Relaxed structures from a DFT study of the reaction SiH3Cl* → SiH3* + Cl* on Si-terminated C54-TiSi2(111) precovered with 10.3 Cl per nm²

They can include metastable forms and reference structures, such as a clean host or a free molecule. Learned potentials proposed many of the starting structures, and made any amorphous part.

A slab (Cl14Si48Ti24), relaxed in rev-vdW-DF2 with the first 30 atoms held:
86
Lattice="11.8869 0 0 -3.2621 11.4608 0 0 0 25" pbc="T T F"
Si 0.07 2.651 6
Si 6.014 2.651 6
Si 2.945 6.471 6
Si 8.889 6.471 6
Si -0.123 10.292 6
Si 5.82 10.292 6
Si 3.042 1.896 6.934
Si 8.986 1.896 6.934
Si -0.026 5.716 6.934
Si 5.917 5.716 6.934
Si 2.849 9.536 6.934
Si 8.792 9.536 6.934
Ti 5.072 0.384 7.256
Ti 11.016 0.384 7.256
Ti 2.004 4.204 7.256
Ti 7.947 4.204 7.256
Ti -1.065 8.024 7.256
Ti 4.879 8.024 7.256
Ti -0.968 3.448 8.19
Ti 4.975 3.448 8.19
Ti 1.907 7.269 8.19
Ti 7.85 7.269 8.19
Ti -1.162 11.089 8.19
Ti 4.782 11.089 8.19
Si 1.062 1.936 8.512
Si 7.005 1.936 8.512
Si 3.937 5.757 8.512
Si 9.88 5.757 8.512
Si 0.868 9.577 8.512
Si 6.812 9.577 8.512
Si 3.954 1.219 9.446
Si 9.973 1.249 9.42
Si 0.92 5.033 9.399
Si -2.181 8.844 9.423
Si 3.801 8.872 9.431
Si 6.876 4.999 9.45
Si 2.652 11.146 9.624
Si 2.875 3.508 9.733
Si 8.874 3.468 9.742
Si -0.194 7.272 9.651
Si 5.769 7.283 9.665
Si 8.656 11.113 9.665
Si -0.271 10.295 10.54
Si 5.804 10.346 10.515
Si 0.036 2.707 10.571
Si 5.999 2.669 10.729
Si 2.937 6.612 10.746
Si 8.872 6.467 10.763
Ti 1.725 8.847 10.998
Ti 7.711 8.757 11.05
Ti 2.015 1.103 11.129
Ti 8.017 1.155 11.078
Ti -1.03 4.938 11.085
Ti 4.832 5.008 11.075
Si 3.66 10.33 11.821
Ti 4.861 0.258 11.936
Ti 10.994 0.353 11.932
Si 6.761 6.379 11.869
Ti -1.158 7.979 11.876
Ti 4.886 8.172 11.903
Ti 7.812 4.092 12.023
Si 0.878 6.516 11.968
Si -2.242 10.191 11.97
Si 3.985 2.716 12.068
Si 9.943 2.678 12.13
Ti 1.936 4.145 12.113
Si 5.766 10.625 12.88
Si 0.265 2.405 13.027
Si 0.397 9.525 13.141
Si 4.436 5.832 13.431
Cl 2.925 0.258 13.459
Cl 7.028 7.963 13.474
Si 7.569 1.411 13.555
Si 10.392 5.199 13.607
Cl 6.309 3.091 14.001
Cl 1.557 5.791 13.988
Cl 3.77 7.871 14.051
Cl 3.152 3.127 14.19
Cl 5.973 0.09 14.326
Cl 8.344 5.079 14.294
Cl -1.525 7.34 14.254
Cl -0.053 0.578 14.398
Cl 0.818 9.253 15.184
Cl 8.739 1.466 15.292
Cl -0.796 4.231 15.376
Cl 5.152 5.536 15.383
